Relaxed structures: F-43m ZnSe(110) on Pm-3m SrTiO3(100)

2 cells of ZnSe(110) on 3 of SrTiO3(100), with [1-10] along [010]; the film is strained by +3.7% and −2.2% in the plane and −1.0% along its normal. The learned potential PET-MAD placed the film on the substrate, for up to three pairs of terminations. DFT then relaxed up to 6 Å on each side of the interface, with the rest of the substrate held and the rest of the film rigid, and the same atoms of each slab alone.

The interface (45 O, 20 Se, 15 Sr, 15 Ti and 20 Zn atoms), relaxed in r2SCAN+rVV10:
115
Lattice="3.902 0 0 0 11.7059 0 0 0 51.2" pbc="T T F"
O 1.989 0.034 6.598
O 0.046 1.979 6.604
O 1.989 3.936 6.598
O 0.046 5.881 6.604
O 1.989 7.838 6.598
O 0.046 9.783 6.604
Ti 1.89 1.905 6.692
Ti 1.89 5.807 6.692
Ti 1.89 9.709 6.692
Sr 3.867 3.886 8.432
Sr 3.867 7.788 8.432
Sr 3.867 11.69 8.432
O 1.97 1.957 8.533
O 1.97 5.859 8.533
O 1.97 9.761 8.533
O 1.979 0.001 10.483
Ti 1.908 1.948 10.5
O 0.022 1.952 10.483
O 1.979 3.902 10.483
Ti 1.908 5.85 10.5
O 0.022 5.854 10.483
O 1.979 7.804 10.483
O 0.022 9.755 10.483
Ti 1.908 9.752 10.5
Sr 0 0 12.422
O 1.951 1.951 12.422
Sr 0 3.902 12.422
O 1.951 5.853 12.422
Sr 0 7.804 12.422
O 1.951 9.755 12.422
O 1.951 0 14.373
O 0 1.951 14.373
Ti 1.951 1.951 14.373
O 1.951 3.902 14.373
O 0 5.853 14.373
Ti 1.951 5.853 14.373
O 1.951 7.804 14.373
O 0 9.755 14.373
Ti 1.951 9.755 14.373
Sr 0 0 16.324
O 1.951 1.951 16.324
Sr 0 3.902 16.324
O 1.951 5.853 16.324
Sr 0 7.804 16.324
O 1.951 9.755 16.324
O 1.951 0 18.275
O 0 1.951 18.275
Ti 1.951 1.951 18.275
O 1.951 3.902 18.275
O 0 5.853 18.275
Ti 1.951 5.853 18.275
O 1.951 7.804 18.275
O 0 9.755 18.275
Ti 1.951 9.755 18.275
Sr 0 0.056 20.201
O 1.951 1.904 20.179
Sr 0 3.888 20.178
O 1.951 5.923 20.196
Sr 0 7.752 20.197
O 1.951 9.74 20.292
O 0.001 1.941 22.123
O 1.952 3.899 22.057
O 0 5.858 22.124
Ti 1.951 1.947 22.216
Ti 1.951 5.806 22.216
Ti 1.951 9.772 22.195
O 1.952 11.688 22.199
O 1.952 7.839 22.288
O 0.001 9.762 22.314
Sr 0 7.702 23.928
O 1.952 2.012 24.044
Sr 0 3.879 23.95
Sr 0 0.054 24.053
O 1.952 5.727 24.068
O 1.952 9.959 24.414
Zn 1.953 9.485 26.295
Se 0.002 2.307 26.735
Se 0.002 8.178 26.846
Zn 1.953 3.46 27.398
Se 1.953 11.077 28.495
Zn 0.002 0.787 28.729
Se 1.954 5.34 28.816
Zn 0.003 6.822 28.798
Zn 1.954 9.753 30.585
Se 0.003 2.322 30.668
Zn 1.954 3.797 30.741
Se 0.003 8.269 30.738
Zn 0.003 0.907 32.658
Se 1.954 5.284 32.657
Zn 0.003 6.76 32.658
Se 1.954 11.137 32.657
Se 0.003 2.357 34.633
Zn 1.954 3.834 34.633
Se 0.003 8.21 34.633
Zn 1.954 9.687 34.633
Zn 0.003 0.907 36.609
Se 1.954 5.284 36.609
Zn 0.003 6.76 36.609
Se 1.954 11.137 36.609
Se 0.003 2.357 38.584
Zn 1.954 3.834 38.584
Se 0.003 8.21 38.584
Zn 1.954 9.687 38.584
Zn 0.006 0.896 40.531
Zn 0.006 6.749 40.531
Se 1.955 5.267 40.575
Se 1.955 11.12 40.575
Se 0.004 2.362 42.514
Se 0.004 8.215 42.514
Zn 1.957 3.843 42.612
Zn 1.957 9.696 42.612
Zn 0 0.493 44.002
Zn 0 6.346 44.002
Se 1.953 5.173 44.646
Se 1.953 11.026 44.646

The strained slab of F-43m ZnSe(110) alone (20 Se and 20 Zn atoms), relaxed in r2SCAN+rVV10:
40
Lattice="3.902 0 0 0 11.7059 0 0 0 32" pbc="T T F"
Se 0.005 2.247 6.975
Se 0.005 8.102 6.975
Zn 1.955 3.42 7.622
Zn 1.955 9.274 7.62
Zn 0.01 0.919 9.008
Zn 0.011 6.772 9.008
Se 1.96 5.29 9.109
Se 1.959 11.144 9.107
Se 0.009 2.342 11.046
Se 0.009 8.195 11.046
Zn 1.962 3.824 11.09
Zn 1.962 9.678 11.089
Zn 0.008 0.912 13.037
Se 1.959 5.288 13.037
Zn 0.008 6.765 13.037
Se 1.959 11.141 13.037
Se 0.008 2.362 15.012
Zn 1.959 3.838 15.013
Se 0.008 8.215 15.012
Zn 1.959 9.691 15.013
Zn 0.008 0.912 16.988
Se 1.959 5.288 16.988
Zn 0.008 6.765 16.988
Se 1.959 11.141 16.988
Se 0.008 2.362 18.964
Zn 1.959 3.838 18.964
Se 0.008 8.215 18.964
Zn 1.959 9.691 18.964
Zn 0.01 0.901 20.911
Zn 0.01 6.754 20.911
Se 1.96 5.271 20.954
Se 1.96 11.124 20.954
Se 0.008 2.366 22.893
Se 0.008 8.219 22.893
Zn 1.962 3.847 22.992
Zn 1.962 9.7 22.992
Zn 0.005 0.498 24.381
Zn 0.005 6.351 24.381
Se 1.958 5.177 25.025
Se 1.958 11.03 25.025

The interface (45 O, 20 Se, 15 Sr, 15 Ti and 20 Zn atoms), relaxed in r2SCAN+rVV10:
115
Lattice="3.902 0 0 0 11.7059 0 0 0 51.2" pbc="T T F"
O 1.948 1.948 6.635
O 1.948 5.85 6.635
O 1.948 9.752 6.635
Sr 0.004 0.002 6.844
Sr 0.004 3.904 6.844
Sr 0.004 7.806 6.844
Ti 1.952 1.952 8.536
Ti 1.952 5.854 8.536
Ti 1.952 9.756 8.536
O 3.901 1.949 8.581
O 1.95 3.9 8.58
O 3.901 5.851 8.581
O 1.95 7.802 8.58
O 3.901 9.753 8.581
O 1.95 11.704 8.58
O 1.95 1.949 10.547
O 1.95 5.851 10.547
O 1.95 9.753 10.547
Sr 0.002 0.001 10.589
Sr 0.002 3.903 10.589
Sr 0.002 7.805 10.589
O 1.951 0 12.482
O 0 1.951 12.482
Ti 1.951 1.951 12.482
O 1.951 3.902 12.482
O 0 5.853 12.482
Ti 1.951 5.853 12.482
O 1.951 7.804 12.482
O 0 9.755 12.482
Ti 1.951 9.755 12.482
Sr 0 0 14.433
O 1.951 1.951 14.433
Sr 0 3.902 14.433
O 1.951 5.853 14.433
Sr 0 7.804 14.433
O 1.951 9.755 14.433
O 1.951 0 16.384
O 0 1.951 16.384
Ti 1.951 1.951 16.384
O 1.951 3.902 16.384
O 0 5.853 16.384
Ti 1.951 5.853 16.384
O 1.951 7.804 16.384
O 0 9.755 16.384
Ti 1.951 9.755 16.384
Sr 0 0 18.335
O 1.951 1.951 18.335
Sr 0 3.902 18.335
O 1.951 5.853 18.335
Sr 0 7.804 18.335
O 1.951 9.755 18.335
O 1.961 7.791 20.232
O 1.956 -0.001 20.303
O 0.003 1.945 20.304
Ti 1.943 1.982 20.26
O 1.958 3.891 20.266
O 0.01 5.836 20.277
Ti 1.933 5.895 20.27
O 0.006 9.759 20.27
Ti 1.931 9.76 20.279
O 1.975 5.855 22.222
O 1.964 9.642 22.208
Sr 3.883 11.674 22.222
O 1.954 2 22.268
Sr 3.89 4.018 22.251
Sr 3.867 7.841 22.338
O 1.957 11.695 23.846
Ti 1.952 2.013 24.105
O 1.966 3.798 24.094
O 0.038 5.826 24.091
Ti 1.872 5.956 24.135
O 0.036 9.764 24.122
Ti 1.855 9.861 24.119
O 1.971 7.779 24.211
O 0.01 1.787 24.643
Zn 0.02 0.773 26.376
Se 1.973 11.07 26.652
Se 2 5.519 26.786
Zn 0.049 6.756 27.238
Se 0.028 2.393 28.432
Zn 1.978 3.837 28.598
Zn 1.979 9.939 28.747
Se 0.03 8.48 28.827
Zn 0.031 1.127 30.549
Se 1.98 5.363 30.58
Zn 0.029 6.848 30.671
Se 1.982 11.369 30.689
Se 0.03 2.506 32.595
Zn 1.981 3.982 32.595
Se 0.03 8.359 32.595
Zn 1.981 9.835 32.595
Zn 0.03 1.056 34.571
Se 1.981 5.432 34.57
Zn 0.03 6.909 34.571
Se 1.981 11.285 34.57
Se 0.03 2.506 36.546
Zn 1.981 3.982 36.546
Se 0.03 8.359 36.546
Zn 1.981 9.835 36.546
Zn 0.03 1.056 38.522
Se 1.981 5.432 38.522
Zn 0.03 6.909 38.522
Se 1.981 11.285 38.522
Se 0.031 2.489 40.512
Zn 1.984 3.971 40.469
Se 0.031 8.342 40.512
Zn 1.984 9.824 40.469
Zn 0.033 1.065 42.55
Se 1.981 5.437 42.451
Zn 0.033 6.918 42.55
Se 1.981 11.29 42.451
Zn 1.978 3.568 43.939
Zn 1.978 9.421 43.939
Se 0.029 2.395 44.583
Se 0.029 8.248 44.583
